Relaxed structures from a DFT study of As on Si's site next to a vacancy of Si in Si (Fd-3m)

They can include metastable forms and reference structures, such as a clean host or a free molecule. Learned potentials proposed many of the starting structures, and made any amorphous part.

A periodic cell (AsSi254, charge +1), relaxed in HSEsol:
255
Lattice="-10.831 10.831 10.831 10.831 -10.831 10.831 10.831 10.831 -10.831" pbc="T T T"
Si 9.486 9.485 -9.474
Si 10.835 8.128 -8.121
Si 8.126 10.84 -8.127
Si 9.479 6.772 -6.772
Si 12.179 9.472 -6.741
Si 8.121 8.133 -5.43
Si 13.533 8.11 -5.402
Si 5.415 10.829 -5.411
Si 10.817 10.826 -5.402
Si 14.895 4.062 -4.062
Si 6.766 6.782 -4.088
Si 12.18 6.758 -4.056
Si 4.058 9.47 -4.059
Si 9.466 9.473 -4.056
Si 6.769 12.188 -4.062
Si 4.062 14.897 -4.057
Si 8.147 5.44 -2.764
Si 10.818 2.711 -2.706
Si 16.248 2.708 -2.707
Si 2.714 5.406 -2.708
Si 13.541 5.41 -2.706
Si 5.418 8.111 -2.706
Si 10.833 8.126 -2.709
Si 8.117 10.834 -2.706
Si 5.415 13.54 -2.707
Si 2.709 16.252 -2.701
Si 6.803 4.096 -1.43
Si 12.187 4.055 -1.358
Si 9.478 6.771 -1.367
Si 6.763 9.48 -1.358
Si 4.057 12.184 -1.358
Si 9.453 1.362 -1.349
Si 1.402 4.049 -1.32
Si 4.07 6.746 -1.349
Si 14.892 6.76 -1.344
Si 1.36 9.458 -1.346
Si 12.175 9.468 -1.333
Si 9.467 12.185 -1.344
Si 0.022 0.005 0.01
Si 10.8 0.015 0.008
Si 5.385 0.082 0.031
Si 2.789 2.678 0.031
Si 13.536 2.702 -0.001
Si 8.084 2.75 -0.022
Si 0.029 5.397 0.01
Si 5.457 5.377 -0.022
Si 10.84 5.423 -0.015
Si 16.25 5.408 0.006
Si 2.722 8.093 0.008
Si 8.13 8.132 -0.015
Si 13.541 8.118 0.008
Si 0.007 10.815 0.002
Si 5.409 10.829 -0.001
Si 10.825 10.834 0.008
Si 2.706 13.536 -0.002
Si 8.115 13.543 0.006
Si 0.004 16.25 0.005
Si 17.603 1.358 1.349
Si 9.492 4.056 1.323
Si 6.763 6.784 1.323
Si 4.065 14.896 1.349
Si 14.886 -1.351 1.352
Si 4.06 -1.316 1.376
Si 9.361 -1.241 1.371
Si 1.391 1.353 1.376
Si 12.178 1.353 1.353
Si 6.498 1.712 1.361
Si 4.419 3.791 1.361
Si -1.342 4.055 1.358
Si 14.893 4.052 1.355
Si 1.466 6.654 1.371
Si 12.187 6.763 1.356
Si -1.31 9.43 1.359
Si 4.06 9.471 1.353
Si 9.47 9.48 1.356
Si 1.356 12.179 1.352
Si 6.759 12.186 1.355
Si -1.349 14.893 1.358
Si 1.361 17.61 1.357
Si 8.14 5.432 2.646
Si 5.408 -2.692 2.709
Si 16.242 -2.701 2.707
Si 10.759 -2.638 2.705
Si 13.532 0.002 2.71
Si 7.927 0.198 2.685
Si 0.015 2.701 2.709
Si 10.826 2.714 2.704
Si 16.248 2.706 2.714
Si 2.905 5.22 2.685
Si -2.698 5.409 2.71
Si 13.54 5.408 2.708
Si 0.069 8.052 2.705
Si 5.421 8.119 2.704
Si 10.827 8.12 2.699
Si -2.68 10.802 2.705
Si 2.709 10.825 2.71
Si 8.115 10.833 2.708
Si 0.006 13.535 2.707
Si 5.413 13.54 2.714
Si -2.707 16.248 2.707
Si 2.716 16.25 2.704
Si 2.714 0.007 2.773
Si 9.456 1.359 4.037
As 4.175 1.468 3.998
Si 4.066 6.749 4.037
Si 4.063 -4.056 4.064
Si 14.884 -4.055 4.056
Si 9.458 -4.039 4.063
Si 6.727 -1.297 4.054
Si 12.171 -1.348 4.06
Si 17.599 -1.343 4.053
Si -1.349 1.356 4.064
Si 14.89 1.351 4.066
Si 1.41 4.02 4.054
Si -4.059 4.065 4.068
Si 12.186 4.055 4.062
Si -1.331 6.751 4.063
Si 9.479 6.772 4.079
Si 14.895 6.762 4.059
Si -4.051 9.466 4.059
Si 1.359 9.463 4.06
Si 6.762 9.479 4.062
Si 12.179 9.472 4.064
Si -1.347 12.177 4.056
Si 4.059 12.183 4.066
Si 9.469 12.188 4.059
Si 1.364 14.892 4.053
Si 6.915 4.208 4.183
Si 5.418 -5.411 5.418
Si 10.822 -5.402 5.414
Si 8.102 -2.671 5.401
Si 13.53 -2.706 5.414
Si 5.348 -0.012 5.447
Si 10.812 0.002 5.406
Si 2.695 2.641 5.446
Si -2.704 2.711 5.418
Si 8.113 2.661 5.43
Si 13.538 2.706 5.422
Si -5.413 5.423 5.426
Si 0.036 5.395 5.401
Si 5.368 5.406 5.43
Si 10.83 5.405 5.415
Si -2.695 8.115 5.414
Si 2.709 8.105 5.406
Si 8.112 8.123 5.415
Si 13.536 8.113 5.407
Si 0.001 10.823 5.414
Si 5.413 10.831 5.422
Si 10.82 10.829 5.407
Si -2.706 13.533 5.403
Si 2.705 13.539 5.42
Si 0.009 16.245 5.401
Si -1.342 14.889 6.743
Si 9.492 -6.766 6.783
Si 12.185 -4.064 6.772
Si 6.771 -4.048 6.765
Si 4.034 -1.374 6.806
Si 9.471 -1.353 6.77
Si 1.333 1.327 6.806
Si 6.731 1.337 6.785
Si 12.175 1.349 6.765
Si 4.044 4.024 6.785
Si -1.341 4.064 6.765
Si 9.469 4.074 6.781
Si -4.059 6.785 6.783
Si 1.354 6.764 6.77
Si 6.782 6.762 6.781
Si 12.184 6.768 6.772
Si -1.357 9.477 6.772
Si 4.056 9.468 6.765
Si 9.475 9.477 6.772
Si -4.063 12.184 6.756
Si 1.346 12.182 6.772
Si 6.773 12.185 6.774
Si 10.858 -8.125 8.142
Si 8.131 -5.408 8.123
Si 5.417 -2.717 8.139
Si 10.831 -2.711 8.124
Si 8.116 -0.008 8.128
Si 13.534 -0.01 8.125
Si -0.01 2.71 8.139
Si 5.412 2.705 8.149
Si 10.825 2.695 8.126
Si -2.701 5.424 8.123
Si 2.7 5.409 8.128
Si 8.117 5.409 8.143
Si -0.004 8.124 8.124
Si 5.402 8.118 8.126
Si 10.827 8.12 8.123
Si -5.418 8.15 8.142
Si -2.717 10.838 8.123
Si 2.698 10.826 8.125
Si 8.128 10.833 8.13
Si -5.413 13.542 8.105
Si 2.696 -0.011 8.157
Si -6.786 12.169 9.428
Si 9.491 -9.476 9.486
Si 6.774 -6.766 9.473
Si 9.496 -4.072 9.486
Si 6.773 -1.363 9.489
Si 4.056 1.349 9.497
Si 9.473 1.343 9.484
Si -4.059 4.067 9.473
Si 1.344 4.066 9.489
Si 6.765 4.058 9.498
Si 12.181 4.066 9.476
Si -6.769 6.784 9.486
Si -1.365 6.789 9.486
Si 4.05 6.766 9.484
Si 9.48 6.772 9.486
Si -4.075 9.526 9.511
Si 1.334 9.484 9.485
Si 6.773 9.474 9.476
Si 4.06 12.181 9.473
Si 8.129 -8.119 10.829
Si 8.137 -2.721 10.836
Si 5.421 -0.006 10.841
Si 2.702 2.713 10.841
Si 8.129 2.703 10.841
Si -5.412 5.422 10.829
Si -0.014 5.43 10.836
Si 5.41 5.421 10.841
Si -8.119 8.146 10.841
Si 2.692 8.131 10.833
Si 8.126 8.128 10.836
Si -2.727 8.153 10.841
Si 5.412 10.83 10.829
Si 6.776 -4.07 12.188
Si 4.064 -1.359 12.191
Si 6.782 1.34 12.193
Si 1.348 1.356 12.191
Si -1.363 4.069 12.188
Si 4.047 4.075 12.193
Si -4.069 6.782 12.189
Si 1.307 6.814 12.19
Si 6.769 6.775 12.189
Si 5.421 -2.715 13.539
Si 2.703 -0.004 13.537
Si -0.008 2.714 13.539
Si 5.413 2.706 13.536
Si -2.715 5.426 13.541
Si 2.678 5.444 13.536
Si 4.058 1.351 14.889
Si -4.059 4.065 14.899
Si 1.342 4.073 14.889
Si 6.768 4.061 14.887
Si 5.419 -0.006 16.235
Si 2.701 2.712 16.235
Si 5.409 5.418 16.234
Si -2.701 2.711 16.257
Si 4.062 -1.362 17.586
Si 1.346 1.355 17.586
Si 4.06 4.061 17.587
Si 2.692 -0.015 18.92
Si 1.355 -1.352 20.304

A periodic cell (AsSi254, net moment 1 μB), relaxed in HSEsol:
255
Lattice="-10.831 10.831 10.831 10.831 -10.831 10.831 10.831 10.831 -10.831" pbc="T T T"
Si 9.485 9.485 -9.475
Si 10.834 8.127 -8.121
Si 8.128 10.842 -8.127
Si 9.479 6.771 -6.772
Si 12.178 9.471 -6.744
Si 8.121 8.134 -5.43
Si 13.535 8.113 -5.402
Si 5.413 10.828 -5.41
Si 10.82 10.828 -5.402
Si 14.895 4.062 -4.062
Si 6.766 6.783 -4.087
Si 12.182 6.76 -4.056
Si 4.058 9.468 -4.056
Si 9.468 9.474 -4.056
Si 6.769 12.187 -4.062
Si 4.059 14.896 -4.058
Si 8.148 5.44 -2.764
Si 10.814 2.71 -2.701
Si 16.247 2.707 -2.707
Si 2.715 5.407 -2.707
Si 13.539 5.41 -2.704
Si 5.417 8.106 -2.701
Si 10.832 8.125 -2.707
Si 8.117 10.832 -2.704
Si 5.414 13.54 -2.707
Si 2.709 16.253 -2.701
Si 6.803 4.096 -1.43
Si 12.182 4.058 -1.354
Si 9.478 6.771 -1.364
Si 6.765 9.475 -1.354
Si 4.057 12.182 -1.358
Si 9.442 1.369 -1.339
Si 1.401 4.045 -1.325
Si 4.076 6.735 -1.339
Si 14.892 6.762 -1.345
Si 1.363 9.455 -1.344
Si 12.176 9.469 -1.333
Si 9.469 12.185 -1.345
Si 1.356 14.894 -1.349
Si 0.021 0.004 0.009
Si 10.795 0.018 0.01
Si 16.245 0.004 0.002
Si 5.384 0.082 0.02
Si 2.79 2.677 0.02
Si 13.533 2.701 0
Si 8.07 2.753 -0.008
Si 0.035 5.397 0.011
Si 5.46 5.363 -0.008
Si 10.83 5.418 -0.006
Si 16.249 5.408 0.005
Si 2.725 8.088 0.01
Si 8.125 8.123 -0.006
Si 13.539 8.116 0.01
Si 0.008 10.815 0.001
Si 5.408 10.826 0
Si 10.823 10.831 0.01
Si 2.712 13.537 0.002
Si 8.115 13.542 0.005
Si 0.006 16.25 0.005
Si 9.467 4.071 1.34
Si 6.778 6.76 1.34
Si 4.058 -1.316 1.368
Si 14.884 -1.348 1.353
Si 9.344 -1.223 1.377
Si 1.391 1.351 1.368
Si 12.169 1.359 1.357
Si 17.602 1.363 1.353
Si 6.436 1.74 1.356
Si 4.447 3.729 1.356
Si -1.338 4.055 1.358
Si 14.89 4.053 1.355
Si 1.485 6.637 1.377
Si 12.181 6.764 1.358
Si -1.303 9.425 1.36
Si 4.066 9.462 1.357
Si 9.471 9.474 1.358
Si 1.359 12.177 1.353
Si 6.76 12.183 1.355
Si -1.348 14.892 1.356
Si 4.07 14.895 1.353
Si 1.361 17.609 1.356
Si 5.407 -2.687 2.708
Si 16.242 -2.7 2.705
Si 10.75 -2.627 2.703
Si 13.528 0.005 2.709
Si 7.902 0.228 2.682
Si 0.021 2.7 2.708
Si 10.811 2.717 2.704
Si 16.246 2.708 2.716
Si 2.935 5.195 2.682
Si -2.696 5.409 2.71
Si 8.123 5.416 2.704
Si 13.534 5.405 2.708
Si 0.08 8.043 2.703
Si 5.424 8.104 2.704
Si 10.829 8.122 2.71
Si -2.677 10.799 2.703
Si 2.712 10.821 2.709
Si 8.112 10.827 2.708
Si 0.007 13.534 2.705
Si 5.415 13.539 2.716
Si -2.707 16.248 2.705
Si 2.718 16.252 2.704
Si 2.711 0.003 2.769
As 4.17 1.463 3.983
Si 4.086 6.723 4.05
Si 4.065 -4.053 4.064
Si 14.882 -4.052 4.056
Si 9.457 -4.034 4.062
Si 6.726 -1.288 4.051
Si 12.164 -1.341 4.062
Si 17.599 -1.342 4.053
Si -1.346 1.358 4.064
Si 9.43 1.379 4.05
Si 14.888 1.352 4.067
Si 1.419 4.019 4.051
Si -4.058 4.066 4.068
Si 6.778 4.071 4.051
Si 12.175 4.057 4.064
Si -1.327 6.75 4.062
Si 9.476 6.769 4.068
Si 14.892 6.76 4.056
Si -4.049 9.465 4.057
Si 1.366 9.457 4.062
Si 6.764 9.468 4.064
Si -1.345 12.175 4.056
Si 4.059 12.18 4.067
Si 9.467 12.185 4.056
Si 1.365 14.892 4.053
Si 5.418 -5.41 5.418
Si 10.821 -5.399 5.413
Si 8.1 -2.665 5.399
Si 13.527 -2.703 5.413
Si 5.353 0.001 5.445
Si 10.8 0.013 5.4
Si 2.708 2.646 5.445
Si -2.702 2.711 5.418
Si 8.1 2.721 5.42
Si 13.532 2.707 5.421
Si -5.414 5.422 5.425
Si 0.043 5.393 5.399
Si 5.428 5.393 5.42
Si 10.823 5.409 5.421
Si -2.692 8.114 5.413
Si 2.72 8.093 5.4
Si 8.116 8.115 5.421
Si 13.535 8.111 5.405
Si 0.004 10.819 5.413
Si 5.414 10.825 5.42
Si 10.818 10.828 5.405
Si -2.705 13.533 5.402
Si 2.704 13.537 5.421
Si 0.011 16.245 5.401
Si -1.341 14.89 6.744
Si 9.491 -6.766 6.781
Si 12.185 -4.064 6.773
Si 6.772 -4.045 6.765
Si 4.038 -1.366 6.802
Si 9.471 -1.348 6.77
Si 1.341 1.331 6.802
Si 6.747 1.356 6.768
Si 12.169 1.351 6.766
Si 4.063 4.04 6.768
Si -1.337 4.065 6.765
Si 9.467 4.063 6.783
Si -4.059 6.784 6.781
Si 1.359 6.764 6.77
Si 6.77 6.76 6.782
Si 12.181 6.766 6.77
Si -1.356 9.478 6.773
Si 4.058 9.462 6.766
Si 9.473 9.474 6.77
Si -4.063 12.184 6.756
Si 1.344 12.182 6.775
Si 6.772 12.183 6.773
Si 10.856 -8.124 8.139
Si 8.132 -5.407 8.122
Si 5.418 -2.713 8.138
Si 10.831 -2.708 8.122
Si 8.113 0.001 8.121
Si 13.531 -0.009 8.123
Si -0.005 2.71 8.138
Si 5.414 2.707 8.139
Si 10.829 2.706 8.131
Si -2.699 5.425 8.122
Si 2.708 5.406 8.121
Si 8.122 5.415 8.14
Si -5.417 8.149 8.139
Si -0.001 8.123 8.122
Si 5.413 8.122 8.131
Si 10.828 8.121 8.123
Si -2.717 10.839 8.124
Si 2.698 10.823 8.123
Si 8.129 10.832 8.13
Si -5.414 13.541 8.105
Si 2.698 -0.009 8.158
Si -6.794 12.161 9.416
Si 9.49 -9.476 9.484
Si 6.774 -6.765 9.473
Si 9.499 -4.072 9.487
Si 6.777 -1.359 9.486
Si 9.477 1.345 9.481
Si 4.061 1.354 9.494
Si -4.058 4.067 9.473
Si 1.348 4.07 9.486
Si 6.768 4.06 9.491
Si -6.769 6.783 9.484
Si -1.365 6.792 9.487
Si 4.052 6.769 9.481
Si 9.479 6.772 9.486
Si -4.079 9.525 9.506
Si 1.331 9.487 9.487
Si 6.77 9.48 9.482
Si 4.058 12.181 9.473
Si 8.131 -8.118 10.829
Si 8.139 -2.72 10.835
Si 5.421 -0.005 10.839
Si 2.702 2.714 10.839
Si 8.128 2.703 10.838
Si -5.411 5.424 10.829
Si -0.013 5.432 10.835
Si 5.41 5.421 10.838
Si -8.12 8.144 10.84
Si 2.692 8.132 10.832
Si 8.127 8.13 10.836
Si -2.727 8.159 10.842
Si 6.778 -4.07 12.187
Si 4.064 -1.358 12.19
Si 6.784 1.34 12.191
Si 1.349 1.357 12.19
Si -1.362 4.07 12.187
Si 4.047 4.077 12.191
Si -4.069 6.786 12.188
Si 1.302 6.821 12.191
Si 6.769 6.775 12.187
Si 5.42 -2.716 13.538
Si 2.707 0 13.538
Si -0.009 2.713 13.538
Si 5.415 2.708 13.535
Si -2.715 5.428 13.541
Si 2.676 5.447 13.534
Si 1.353 -1.354 14.891
Si 4.061 1.354 14.888
Si -4.058 4.065 14.899
Si 1.342 4.074 14.888
Si 6.769 4.062 14.887
Si 5.42 -0.006 16.234
Si 2.701 2.713 16.234
Si 5.409 5.419 16.233
Si -2.702 2.71 16.256
Si 4.062 -1.365 17.58
Si 1.342 1.355 17.58
Si 4.06 4.061 17.587
Si 2.689 -0.018 18.91
Si 1.354 -1.353 20.301

A periodic cell (AsSi254, charge -1), relaxed in HSEsol:
255
Lattice="-10.831 10.831 10.831 10.831 -10.831 10.831 10.831 10.831 -10.831" pbc="T T T"
Si 9.484 6.768 -6.768
Si 6.787 14.86 -6.732
Si 10.838 5.415 -5.408
Si 8.121 8.12 -5.419
Si 8.138 13.507 -5.403
Si 6.768 6.764 -4.063
Si 9.473 9.476 -4.065
Si 6.766 12.171 -4.057
Si 14.895 4.076 -4.035
Si 12.194 6.768 -4.045
Si 10.832 2.708 -2.708
Si 8.123 5.41 -2.709
Si 13.554 5.434 -2.668
Si 5.412 8.117 -2.707
Si 10.824 8.123 -2.708
Si 8.116 10.822 -2.705
Si 5.413 13.538 -2.715
Si 16.254 2.773 -2.635
Si 14.896 1.352 -1.354
Si 6.764 4.025 -1.391
Si 4.057 6.759 -1.357
Si 9.476 6.764 -1.351
Si 1.355 9.474 -1.354
Si 12.162 9.497 -1.358
Si 4.063 12.184 -1.356
Si 9.462 12.191 -1.359
Si 12.187 4.058 -1.349
Si 6.766 9.468 -1.348
Si 16.252 0.001 0.002
Si 2.7 2.702 -0.019
Si 8.125 2.705 -0.008
Si 13.54 2.695 -0.002
Si 5.418 5.392 -0.021
Si 10.843 5.422 0.004
Si 2.706 8.117 0.002
Si 8.122 8.117 0.005
Si 0.012 10.829 -0.002
Si 5.415 10.83 0.002
Si 10.807 10.842 -0.005
Si 2.712 13.545 -0.007
Si 4.051 -1.344 1.347
Si 6.768 1.348 1.345
Si 4.06 4.049 1.342
Si 14.878 4.055 1.349
Si 6.766 6.755 1.348
Si -1.348 9.491 1.349
Si 4.065 14.898 1.35
Si 1.359 17.601 1.345
Si -1.342 20.309 1.342
Si 14.893 -1.354 1.355
Si 12.179 1.347 1.351
Si 1.329 1.378 1.35
Si 17.597 1.361 1.36
Si 9.48 4.062 1.351
Si 1.346 6.772 1.36
Si 12.208 6.77 1.363
Si 4.061 9.476 1.355
Si 9.473 9.476 1.36
Si 1.36 12.19 1.351
Si 6.768 12.188 1.356
Si 5.407 -2.7 2.707
Si 10.824 -2.709 2.712
Si 2.693 0.014 2.703
Si 8.117 -0.006 2.707
Si 13.533 -0.004 2.712
Si 18.959 -0.002 2.698
Si -0.041 2.748 2.704
Si 5.416 2.701 2.704
Si 10.825 2.698 2.707
Si 16.245 2.716 2.715
Si 2.71 5.411 2.698
Si 8.124 5.411 2.709
Si 13.55 5.394 2.721
Si -0.008 8.124 2.715
Si 5.418 8.124 2.708
Si 10.837 8.119 2.702
Si -2.687 10.819 2.721
Si 2.711 10.836 2.712
Si 8.123 10.837 2.714
Si 0.009 13.544 2.707
Si 5.417 13.545 2.712
Si -2.704 16.245 2.709
Si 2.713 16.252 2.707
Si 0.006 18.953 2.704
Si 4.068 -4.062 4.068
Si 9.474 -4.065 4.073
Si 14.88 -4.06 4.073
Si 1.362 -1.36 4.063
Si 6.769 -1.361 4.068
Si 12.175 -1.357 4.071
Si 17.603 -1.355 4.056
Si -1.346 1.344 4.058
Si 4.067 1.345 4.063
Si 9.471 1.345 4.064
Si 14.89 1.353 4.059
Si 1.363 4.053 4.058
Si 6.77 4.054 4.063
Si 12.176 4.055 4.058
Si -1.322 6.751 4.099
Si 4.062 6.766 4.056
Si 9.479 6.771 4.059
Si 1.354 9.479 4.059
Si 6.768 9.489 4.073
Si -1.347 12.194 4.058
Si 4.064 12.194 4.071
Si 1.362 14.898 4.064
Si 5.42 -5.411 5.433
Si 10.824 -5.422 5.435
Si 2.715 -2.71 5.425
Si 8.118 -2.713 5.433
Si 13.513 -2.714 5.44
Si 0.005 -0.007 5.411
Si 5.417 -0.007 5.425
Si 10.819 -0.008 5.43
Si 16.243 -0.005 5.41
Si 2.714 2.702 5.411
Si 8.123 2.7 5.423
Si 13.534 2.706 5.414
Si 0.031 5.4 5.428
Si 5.418 5.417 5.412
Si 10.837 5.415 5.409
Si 16.238 5.402 5.38
Si -2.695 8.131 5.38
Si 2.712 8.126 5.41
Si 8.128 8.129 5.416
Si 0.002 10.835 5.414
Si 5.421 10.856 5.44
Si -2.708 13.532 5.409
Si 2.715 13.551 5.43
Si -4.053 6.761 6.725
Si 12.275 6.783 6.66
Si -4.076 12.095 6.66
Si 9.459 -6.752 6.808
Si 6.763 -4.056 6.8
Si 12.143 -4.059 6.813
Si 4.066 -1.359 6.788
Si 9.462 -1.357 6.796
Si 14.891 -1.358 6.768
Si 6.77 1.344 6.786
Si 1.352 1.355 6.765
Si 12.183 1.351 6.769
Si -1.348 4.055 6.768
Si 4.063 4.065 6.766
Si 9.482 4.064 6.768
Si 14.895 4.063 6.758
Si 1.367 6.772 6.774
Si 6.774 6.771 6.768
Si -1.356 9.474 6.758
Si 4.066 9.478 6.768
Si 9.494 9.485 6.76
Si 1.356 12.186 6.769
Si 6.766 12.226 6.813
Si -1.357 14.888 6.768
Si 10.831 -8.124 8.124
Si 13.526 -5.427 8.126
Si 2.701 0.006 8.121
Si 13.538 -0.005 8.121
Si 0 2.707 8.125
Si 5.415 2.714 8.123
Si 10.83 2.706 8.123
Si -2.712 5.419 8.105
Si 2.716 5.422 8.126
Si 8.128 5.415 8.122
Si 13.541 5.422 8.097
Si -5.405 8.113 8.084
Si 0 8.126 8.116
Si 5.421 8.126 8.124
Si 10.888 8.115 8.059
Si -2.715 10.828 8.097
Si 2.712 10.831 8.121
Si 8.135 10.843 8.126
Si -5.408 13.481 8.059
Si 8.101 -5.394 8.187
Si 5.412 -2.705 8.165
Si 10.766 -2.716 8.196
Si 8.104 -0.015 8.163
Si 9.513 6.774 9.44
Si -6.774 12.169 9.444
Si 9.465 -9.45 9.491
Si 12.157 -6.757 9.491
Si 4.074 -4.048 9.55
Si 6.755 -1.367 9.55
Si 4.042 1.376 9.473
Si 9.48 1.351 9.482
Si -4.065 4.068 9.466
Si 1.347 4.076 9.472
Si 6.774 4.062 9.48
Si 12.189 4.07 9.463
Si -6.766 6.776 9.454
Si -1.361 6.772 9.466
Si 4.07 6.772 9.483
Si -4.069 9.473 9.454
Si 1.355 9.475 9.475
Si 6.78 9.481 9.474
Si -1.362 12.18 9.463
Si 6.721 -6.651 9.609
Si 9.358 -4.014 9.609
Si 2.689 -2.657 10.833
Si 5.364 0.018 10.833
Si -2.717 2.717 10.829
Si 2.696 2.731 10.826
Si 8.116 2.695 10.835
Si -5.419 5.423 10.82
Si -0.009 5.425 10.829
Si 5.421 5.416 10.836
Si 10.833 5.413 10.823
Si -8.122 8.126 10.815
Si -2.716 8.126 10.82
Si 2.708 8.123 10.833
Si 8.147 8.12 10.81
Si -5.419 10.829 10.815
Si -0.007 10.827 10.824
Si 8.103 -8.083 10.852
Si 10.791 -5.396 10.852
Si 5.425 -5.233 11.077
Si 7.94 -2.718 11.077
Si 9.398 -6.69 12.223
Si 6.768 1.331 12.194
Si 1.332 1.376 12.162
Si -1.363 4.071 12.185
Si 4.062 4.065 12.191
Si 9.476 4.058 12.182
Si -4.07 6.777 12.18
Si 1.35 6.77 12.187
Si 6.783 6.772 12.179
Si -1.36 9.473 12.181
As 4.151 -1.444 12.274
Si 6.422 -3.715 12.836
Si 2.695 0.012 13.474
Si -0.01 2.717 13.542
Si 5.419 2.701 13.533
Si -2.717 5.424 13.542
Si 2.701 5.415 13.545
Si 5.414 8.12 13.539
Si 8.027 -5.32 13.612
Si 4.334 -4.1 14.593
Si 6.807 -1.626 14.593
Si 1.406 -1.378 14.859
Si 4.085 1.301 14.859
Si -1.345 1.351 14.903
Si -4.059 4.064 14.904
Si 1.356 4.053 14.903
Si 6.767 4.059 14.89
Si 2.883 -2.778 16.051
Si 5.485 -0.176 16.051
Si 0.035 -0.019 16.224
Si 2.726 2.672 16.224
Si 5.41 5.41 16.247
Si -2.702 2.714 16.266
Si 4.099 -1.391 17.505
Si 1.36 1.347 17.592
Si 4.054 4.044 17.591
Si 2.739 -0.031 18.893
Si 1.369 -1.35 20.275
Si 0.005 0.007 21.643
